Relaxed structures from a DFT study of MoNCl4 adsorbed on Mo/N-terminated β-Mo2N(001)

They can include metastable forms and reference structures, such as a clean host or a free molecule. Learned potentials proposed many of the starting structures, and made any amorphous part.

A slab (Cl4Mo73N37), relaxed in rev-vdW-DF2 with the first 72 atoms held:
114
Lattice="12.0037 0 0 -3.0009 9.0027 0 0 0 27.5" pbc="T T F"
Mo 1.511 1.5 6
Mo 7.512 1.5 6
Mo -1.49 4.501 6
Mo 4.511 4.501 6
Mo 1.51 7.502 6
Mo 7.512 7.502 6
N 0.01 0 6.094
N 6.012 0 6.094
N 3.011 3.001 6.094
N 9.013 3.001 6.094
N 0.01 6.002 6.094
N 6.012 6.002 6.094
Mo 4.511 1.5 6.189
Mo 10.513 1.5 6.189
Mo 1.511 4.501 6.189
Mo 7.512 4.501 6.189
Mo -1.49 7.502 6.189
Mo 4.511 7.502 6.189
Mo 3.011 0 7.997
Mo 9.013 0 7.997
Mo 0.01 3.001 7.997
Mo 6.012 3.001 7.997
Mo 3.011 6.002 7.997
Mo 9.013 6.002 7.997
N 1.511 1.5 8.091
N 7.512 1.5 8.091
N -1.49 4.501 8.091
N 4.511 4.501 8.091
N 1.51 7.502 8.091
N 7.512 7.502 8.091
Mo 0.01 0 8.185
Mo 6.012 0 8.185
Mo 3.011 3.001 8.185
Mo 9.013 3.001 8.185
Mo 0.01 6.002 8.185
Mo 6.012 6.002 8.185
Mo 4.511 1.5 9.993
Mo 10.513 1.5 9.993
Mo 1.511 4.501 9.993
Mo 7.512 4.501 9.993
Mo -1.49 7.502 9.993
Mo 4.511 7.502 9.993
N 3.011 0 10.088
N 9.013 0 10.088
N 0.01 3.001 10.088
N 6.012 3.001 10.088
N 3.011 6.002 10.088
N 9.013 6.002 10.088
Mo 1.511 1.5 10.182
Mo 7.512 1.5 10.182
Mo -1.49 4.501 10.182
Mo 4.511 4.501 10.182
Mo 1.51 7.502 10.182
Mo 7.512 7.502 10.182
Mo 0.01 0 11.99
Mo 6.012 0 11.99
Mo 3.011 3.001 11.99
Mo 9.013 3.001 11.99
Mo 0.01 6.002 11.99
Mo 6.012 6.002 11.99
N 4.511 1.5 12.084
N 10.513 1.5 12.084
N 1.511 4.501 12.084
N 7.512 4.501 12.084
N -1.49 7.502 12.084
N 4.511 7.502 12.084
Mo 3.011 0 12.178
Mo 9.013 0 12.178
Mo 0.01 3.001 12.178
Mo 6.012 3.001 12.178
Mo 3.011 6.002 12.178
Mo 9.013 6.002 12.178
N 5.963 0.059 14.024
N 2.988 3.031 14.05
N 0.01 6.01 14.05
N 9.018 2.998 14.064
Mo 4.533 4.513 14.114
N 5.977 6.034 14.081
Mo 1.501 7.53 14.107
Mo 4.531 7.644 14.14
N -2.987 9.001 14.067
Mo 1.513 1.503 14.171
Mo 7.512 1.481 14.164
Mo -1.485 4.497 14.166
Mo 1.462 4.468 14.24
Mo 7.476 7.485 14.186
Mo 4.485 1.53 14.268
Mo 10.532 1.512 14.266
Mo 7.502 4.486 14.255
Mo -1.473 7.516 14.267
Mo 3.014 0.017 15.991
Mo 0.002 2.999 15.975
Mo 2.977 2.988 16.05
Mo 6.022 3 15.992
Mo -0.019 5.976 16.046
Mo 9.028 5.997 15.986
Mo 0.016 0.011 16.058
Mo 9.076 0.051 16.087
Mo 9.023 3.018 16.052
Mo 3.009 8.989 16.115
N 4.516 4.411 16.209
Mo 6.181 5.873 16.218
Mo 2.985 5.974 16.184
N 4.605 7.381 16.241
N 1.417 7.507 16.211
N 7.521 1.546 16.283
N 7.598 7.492 16.311
N 1.484 1.508 16.36
N -1.491 4.483 16.36
Mo 4.34 7.139 18.149
Cl 2.62 5.479 18.558
Cl 2.73 8.943 18.611
Cl 6.042 8.936 18.603
Cl 6.084 5.527 18.684

A slab (Cl4Mo73N37), relaxed in rev-vdW-DF2 with the first 72 atoms held:
114
Lattice="12.0037 0 0 -3.0009 9.0027 0 0 0 27.5" pbc="T T F"
Mo 1.511 1.5 6
Mo 7.512 1.5 6
Mo -1.49 4.501 6
Mo 4.511 4.501 6
Mo 1.51 7.502 6
Mo 7.512 7.502 6
N 0.01 0 6.094
N 6.012 0 6.094
N 3.011 3.001 6.094
N 9.013 3.001 6.094
N 0.01 6.002 6.094
N 6.012 6.002 6.094
Mo 4.511 1.5 6.189
Mo 10.513 1.5 6.189
Mo 1.511 4.501 6.189
Mo 7.512 4.501 6.189
Mo -1.49 7.502 6.189
Mo 4.511 7.502 6.189
Mo 3.011 0 7.997
Mo 9.013 0 7.997
Mo 0.01 3.001 7.997
Mo 6.012 3.001 7.997
Mo 3.011 6.002 7.997
Mo 9.013 6.002 7.997
N 1.511 1.5 8.091
N 7.512 1.5 8.091
N -1.49 4.501 8.091
N 4.511 4.501 8.091
N 1.51 7.502 8.091
N 7.512 7.502 8.091
Mo 0.01 0 8.185
Mo 6.012 0 8.185
Mo 3.011 3.001 8.185
Mo 9.013 3.001 8.185
Mo 0.01 6.002 8.185
Mo 6.012 6.002 8.185
Mo 4.511 1.5 9.993
Mo 10.513 1.5 9.993
Mo 1.511 4.501 9.993
Mo 7.512 4.501 9.993
Mo -1.49 7.502 9.993
Mo 4.511 7.502 9.993
N 3.011 0 10.088
N 9.013 0 10.088
N 0.01 3.001 10.088
N 6.012 3.001 10.088
N 3.011 6.002 10.088
N 9.013 6.002 10.088
Mo 1.511 1.5 10.182
Mo 7.512 1.5 10.182
Mo -1.49 4.501 10.182
Mo 4.511 4.501 10.182
Mo 1.51 7.502 10.182
Mo 7.512 7.502 10.182
Mo 0.01 0 11.99
Mo 6.012 0 11.99
Mo 3.011 3.001 11.99
Mo 9.013 3.001 11.99
Mo 0.01 6.002 11.99
Mo 6.012 6.002 11.99
N 4.511 1.5 12.084
N 10.513 1.5 12.084
N 1.511 4.501 12.084
N 7.512 4.501 12.084
N -1.49 7.502 12.084
N 4.511 7.502 12.084
Mo 3.011 0 12.178
Mo 9.013 0 12.178
Mo 0.01 3.001 12.178
Mo 6.012 3.001 12.178
Mo 3.011 6.002 12.178
Mo 9.013 6.002 12.178
Mo 7.493 1.501 14.05
N 3.002 3.006 14.047
N 9.018 2.997 14.05
N 3.016 8.995 14.045
Mo 1.522 1.512 14.121
N -0.001 6.014 14.059
N 6.022 5.988 14.053
N -2.992 8.998 14.053
Mo 4.504 1.495 14.225
Mo 4.507 4.465 14.161
Mo 7.531 4.522 14.248
Mo 10.489 4.485 14.179
Mo 1.537 7.521 14.158
Mo 7.533 7.492 14.164
Mo 10.509 1.521 14.264
Mo 1.505 4.523 14.26
Mo -1.522 7.48 14.264
Mo 4.514 7.469 14.255
Mo 6.018 9.001 15.941
Mo 11.954 0.02 16.044
Mo 0.012 3.002 15.973
Mo 6.053 2.989 16.047
Mo 0.013 5.981 16.042
Mo 3.022 5.994 15.974
Mo 6.022 6.042 16.041
Mo 9.023 6.027 15.965
Mo 3.02 0.036 16.066
Mo 5.912 0.01 16.124
N 7.559 1.442 16.102
Mo 3.105 2.976 16.133
Mo 8.976 3.103 16.093
N 1.462 1.529 16.217
N 4.549 4.551 16.265
N 1.5 7.43 16.277
N -1.479 4.527 16.35
N 7.53 7.497 16.355
N 3.165 0.186 18.104
Cl 7.478 3.658 18.06
Mo 4.399 1.376 18.265
Cl 2.829 3.271 18.522
Cl 3.285 8.815 18.506
Cl 4.992 1.971 20.456

A slab (Cl4Mo73N37), relaxed in rev-vdW-DF2 with the first 72 atoms held:
114
Lattice="12.0037 0 0 -3.0009 9.0027 0 0 0 27.5" pbc="T T F"
Mo 1.511 1.5 6
Mo 7.512 1.5 6
Mo -1.49 4.501 6
Mo 4.511 4.501 6
Mo 1.51 7.502 6
Mo 7.512 7.502 6
N 0.01 0 6.094
N 6.012 0 6.094
N 3.011 3.001 6.094
N 9.013 3.001 6.094
N 0.01 6.002 6.094
N 6.012 6.002 6.094
Mo 4.511 1.5 6.189
Mo 10.513 1.5 6.189
Mo 1.511 4.501 6.189
Mo 7.512 4.501 6.189
Mo -1.49 7.502 6.189
Mo 4.511 7.502 6.189
Mo 3.011 0 7.997
Mo 9.013 0 7.997
Mo 0.01 3.001 7.997
Mo 6.012 3.001 7.997
Mo 3.011 6.002 7.997
Mo 9.013 6.002 7.997
N 1.511 1.5 8.091
N 7.512 1.5 8.091
N -1.49 4.501 8.091
N 4.511 4.501 8.091
N 1.51 7.502 8.091
N 7.512 7.502 8.091
Mo 0.01 0 8.185
Mo 6.012 0 8.185
Mo 3.011 3.001 8.185
Mo 9.013 3.001 8.185
Mo 0.01 6.002 8.185
Mo 6.012 6.002 8.185
Mo 4.511 1.5 9.993
Mo 10.513 1.5 9.993
Mo 1.511 4.501 9.993
Mo 7.512 4.501 9.993
Mo -1.49 7.502 9.993
Mo 4.511 7.502 9.993
N 3.011 0 10.088
N 9.013 0 10.088
N 0.01 3.001 10.088
N 6.012 3.001 10.088
N 3.011 6.002 10.088
N 9.013 6.002 10.088
Mo 1.511 1.5 10.182
Mo 7.512 1.5 10.182
Mo -1.49 4.501 10.182
Mo 4.511 4.501 10.182
Mo 1.51 7.502 10.182
Mo 7.512 7.502 10.182
Mo 0.01 0 11.99
Mo 6.012 0 11.99
Mo 3.011 3.001 11.99
Mo 9.013 3.001 11.99
Mo 0.01 6.002 11.99
Mo 6.012 6.002 11.99
N 4.511 1.5 12.084
N 10.513 1.5 12.084
N 1.511 4.501 12.084
N 7.512 4.501 12.084
N -1.49 7.502 12.084
N 4.511 7.502 12.084
Mo 3.011 0 12.178
Mo 9.013 0 12.178
Mo 0.01 3.001 12.178
Mo 6.012 3.001 12.178
Mo 3.011 6.002 12.178
Mo 9.013 6.002 12.178
N 9.015 3 14.032
N -2.985 8.993 14.019
N 6.012 0 14.056
Mo 1.481 1.495 14.15
Mo 7.528 1.516 14.128
N 3.012 2.999 14.056
Mo 10.504 4.483 14.123
N 0.019 5.997 14.055
N 6.005 6.006 14.05
Mo 4.508 4.501 14.165
Mo 1.51 7.502 14.166
Mo 7.518 7.532 14.153
Mo 4.519 1.51 14.268
Mo 10.521 1.49 14.271
Mo 1.53 4.518 14.252
Mo 7.511 4.515 14.271
Mo -1.51 7.49 14.27
Mo 4.491 7.488 14.252
Mo 3.023 0.014 15.969
Mo 3.035 3.018 16.048
Mo 5.999 3.004 15.977
Mo 0.031 6.035 16.046
Mo 3.003 6.008 15.962
Mo 5.988 5.99 16.038
Mo 8.997 5.994 15.973
Mo -0.001 0.014 16.141
Mo 8.989 0.007 16.084
Mo 0.009 3.019 16.079
Mo 9.046 2.971 16.116
Mo 2.977 8.983 16.051
N 7.449 1.517 16.212
N -1.492 4.553 16.209
N 1.565 1.501 16.253
N 7.499 7.462 16.26
N 4.496 4.52 16.354
N 1.513 7.5 16.364
N 11.707 0.306 18.096
Mo 10.518 1.505 18.401
Cl 8.576 3.467 18.433
Cl 0.169 3.328 18.5
Cl 5.681 8.872 18.507
Cl 10.32 1.712 20.713
